Relaxed crystal structures

Li2NbO2F (P63/mmc), relaxed in r2SCAN:
{"group": "P6_3/mmc", "cell": {"a": 2.894, "c": 15.013}, "sites": [["Nb", "2b", 0, 0, 0.25], ["F", "2a", 0, 0, 0], ["O", "4f", "1/3", "2/3", 0.1617], ["Li", "4f", "2/3", "1/3", 0.0757]]}

Li4Nb2O5 (Pmm2), relaxed in r2SCAN:
{"group": "Pmm2", "cell": {"a": 2.927, "b": 7.801, "c": 5.003}, "sites": [["Nb", "1a", 0, 0, 0], ["Nb", "1c", 0.5, 0, 0.4945], ["O", "2g", 0, 0.1702, 0.3338], ["O", "2h", 0.5, 0.1681, 0.8271], ["Li", "2g", 0, 0.3196, 0.6962], ["Li", "2h", 0.5, 0.3569, 0.0758], ["O", "1b", 0, 0.5, 0.9495]]}

Li5Nb3O6F2 (Cm), no spin, relaxed in r2SCAN:
{"group": "Cm", "cell": {"a": 5.044, "b": 8.738, "c": 8.004, "beta": 102.07}, "sites": [["Nb", "2a", 0, 0, 0], ["Nb", "4b", -0.0031, 0.3343, -0.0003], ["O", "2a", 0.7255, 0, 0.1695], ["O", "4b", 0.7187, 0.335, 0.1696], ["O", "2a", 0.617, 0, 0.8322], ["O", "4b", 0.605, 0.3296, 0.8322], ["Li", "2a", 0.4884, 0, 0.3328], ["Li", "4b", 0.9196, 0.1894, 0.3317], ["F", "4b", 0.1531, 0.3333, 0.4648], ["Li", "4b", 0.2295, 0.3333, 0.6931]]}

Li5Nb3O6F2 (Cm), no spin, relaxed in r2SCAN:
{"group": "Cm", "cell": {"a": 15.073, "b": 2.889, "c": 10.388, "beta": 132.31}, "sites": [["Nb", "2a", 0, 0, 0], ["Nb", "2a", 0.3356, 0, 0.0032], ["Nb", "2a", 0.6652, 0, -0.0052], ["O", "2a", 0.973, 0, 0.1765], ["O", "2a", 0.6371, 0, 0.173], ["O", "2a", 0.3035, 0, 0.1786], ["O", "2a", 0.8094, 0, 0.8283], ["O", "2a", 0.4738, 0, 0.8288], ["O", "2a", 0.1484, 0, 0.8336], ["Li", "2a", 0.942, 0, 0.3291], ["Li", "2a", 0.6053, 0, 0.3441], ["Li", "2a", 0.2453, 0, 0.3087], ["F", "2a", 0.2401, 0, 0.4857], ["F", "2a", 0.5586, 0, 0.483], ["Li", "2a", 0.1512, 0, 0.6512], ["Li", "2a", 0.8392, 0, 0.6573]]}

LiBeNbO3 (P3m1), no spin, relaxed in r2SCAN:
{"group": "P3m1", "cell": {"a": 2.859, "c": 7.732}, "sites": [["Nb", "1c", "2/3", "1/3", 0], ["O", "1a", 0, 0, 0.1661], ["O", "1a", 0, 0, 0.8229], ["Be", "1a", 0, 0, 0.3855], ["O", "1b", "1/3", "2/3", 0.4417], ["Li", "1b", "1/3", "2/3", 0.6792]]}

Li5Nb3O6F3 (P-62m), relaxed in r2SCAN:
{"group": "P-62m", "cell": {"a": 5.058, "c": 7.654}, "sites": [["Li", "1a", 0, 0, 0], ["Li", "4h", "1/3", "2/3", 0.1535], ["Nb", "3g", 0.3261, 0, 0.5], ["O", "6i", 0.6592, 0, 0.3358], ["F", "3f", 0.3672, 0, 0]]}

Li4Nb3O6F3 (P-62m), no spin, relaxed in r2SCAN:
{"group": "P-62m", "cell": {"a": 5.123, "c": 7.792}, "sites": [["Li", "2c", "1/3", "2/3", 0], ["Li", "2e", 0, 0, 0.1481], ["Nb", "3g", 0.3551, 0, 0.5], ["O", "6i", 0.6862, 0, 0.3458], ["F", "3f", 0.3018, 0, 0]]}

KNb3O6 (P-62m), relaxed in r2SCAN:
{"group": "P-62m", "cell": {"a": 5.128, "c": 6.818}, "sites": [["K", "1a", 0, 0, 0], ["Nb", "3g", 0.3536, 0, 0.5], ["O", "6i", 0.6814, 0, 0.3239]]}

KNb3O4F2 (C2), no spin, relaxed in r2SCAN:
{"group": "C2", "cell": {"a": 8.783, "b": 5.068, "c": 6.914, "beta": 95.12}, "sites": [["K", "2a", 0, 0, 0], ["Nb", "2b", 0, 0.641, 0.5], ["Nb", "4c", 0.163, 0.1548, 0.5011], ["O", "4c", 0.0123, 0.3156, 0.6834], ["O", "4c", 0.1539, 0.8182, 0.3278], ["F", "4c", 0.1806, 0.817, 0.7085]]}

KNb3O4F2 (Cm), no spin, relaxed in r2SCAN:
{"group": "Cm", "cell": {"a": 5.066, "b": 8.775, "c": 6.933, "beta": 93.26}, "sites": [["K", "2a", 0, 0, 0], ["Nb", "2a", 0.3627, 0, 0.4761], ["Nb", "4b", 0.3505, 0.3365, 0.4753], ["O", "2a", 0.6744, 0, 0.292], ["O", "2a", 0.7034, 0, 0.6578], ["O", "4b", 0.174, 0.1661, 0.302], ["F", "4b", 0.2023, 0.1659, 0.6805]]}

RbNb3O4F2 (C2), relaxed in r2SCAN:
{"group": "C2", "cell": {"a": 8.79, "b": 5.072, "c": 7.244, "beta": 95.07}, "sites": [["Rb", "2a", 0, 0, 0], ["Nb", "2b", 0, 0.6426, 0.5], ["Nb", "4c", 0.1628, 0.1562, 0.5007], ["O", "4c", 0.0123, 0.3178, 0.675], ["O", "4c", 0.1545, 0.819, 0.336], ["F", "4c", 0.181, 0.818, 0.699]]}

Li2NbO2F (P63/mmc), relaxed in PBEsol:
{"group": "P6_3/mmc", "cell": {"a": 2.885, "c": 14.999}, "sites": [["Nb", "2b", 0, 0, 0.25], ["F", "2a", 0, 0, 0], ["O", "4f", "1/3", "2/3", 0.1621], ["Li", "4f", "2/3", "1/3", 0.0763]]}
